Relaxed surfaces of In2Te (P-3m1)

Miller indices refer to the conventional cell with roughly a = 4.2 Å, c = 13.6 Å. A slab's termination, or an adsorbate's site, needn't be the most stable one. Unless it was free, the lattice is the bulk crystal's, which may come from another functional.

A (0001) slab (4 In and 2 Te atoms), relaxed in RPBE:
6
Lattice="4.2111 0 0 -2.1055 3.6469 0 0 0 24.6695" pbc="T T F"
Te 0 2.431 7.031
In 2.106 1.216 8.538
In 2.106 1.216 11.416
In 0 2.431 13.254
In 0 2.431 16.131
Te 2.106 1.216 17.639

A (0001) slab with H added as an adsorbate (1 H, 12 In and 6 Te atoms), relaxed in RPBE with the first 12 atoms held:
19
Lattice="0 7.2938 0 -6.3166 3.6469 0 0 0 24.6695" pbc="T T F"
Te -4.211 2.431 5.781
Te 0 2.431 5.781
Te -2.106 6.078 5.781
In -2.106 1.216 7.288
In -4.211 4.863 7.288
In 0 4.863 7.288
In -2.106 1.216 10.166
In -4.211 4.863 10.166
In 0 4.863 10.166
In -4.211 2.431 12.004
In 0 2.431 12.004
In -2.106 6.078 12.004
H -0.759 0.438 11.474
In -4.194 2.422 14.875
In -0.022 2.411 14.881
In -2.099 6.107 14.881
Te -2.108 1.217 16.426
Te -4.204 4.865 16.365
Te -6.315 8.502 16.365

A (0001) slab with H added as an adsorbate (1 H, 12 In and 6 Te atoms), relaxed in RPBE with the first 12 atoms held:
19
Lattice="0 7.2938 0 -6.3166 3.6469 0 0 0 24.6695" pbc="T T F"
Te -4.211 2.431 5.781
Te 0 2.431 5.781
Te -2.106 6.078 5.781
In -2.106 1.216 7.288
In -4.211 4.863 7.288
In 0 4.863 7.288
In -2.106 1.216 10.166
In -4.211 4.863 10.166
In 0 4.863 10.166
In -4.211 2.431 12.004
In 0 2.431 12.004
In -2.106 6.078 12.004
H -4.211 2.431 13.907
In 0 2.431 14.916
In -2.106 6.078 14.916
In -4.211 2.431 15.808
Te -1.914 1.105 16.665
Te -0.191 4.752 16.665
Te -4.211 5.084 16.665

A (0001) slab with H added as an adsorbate (1 H, 12 In and 6 Te atoms), relaxed in RPBE with the first 12 atoms held:
19
Lattice="0 7.2938 0 -6.3166 3.6469 0 0 0 24.6695" pbc="T T F"
Te -4.211 2.431 5.781
Te 0 2.431 5.781
Te -2.106 6.078 5.781
In -2.106 1.216 7.288
In -4.211 4.863 7.288
In 0 4.863 7.288
In -2.106 1.216 10.166
In -4.211 4.863 10.166
In 0 4.863 10.166
In -4.211 2.431 12.004
In 0 2.431 12.004
In -2.106 6.078 12.004
H 0 0 11.027
In -4.223 2.438 14.887
In 0 2.417 14.887
In -2.093 6.085 14.887
Te -2.114 1.221 16.395
Te -4.202 4.868 16.395
Te 0 4.852 16.395
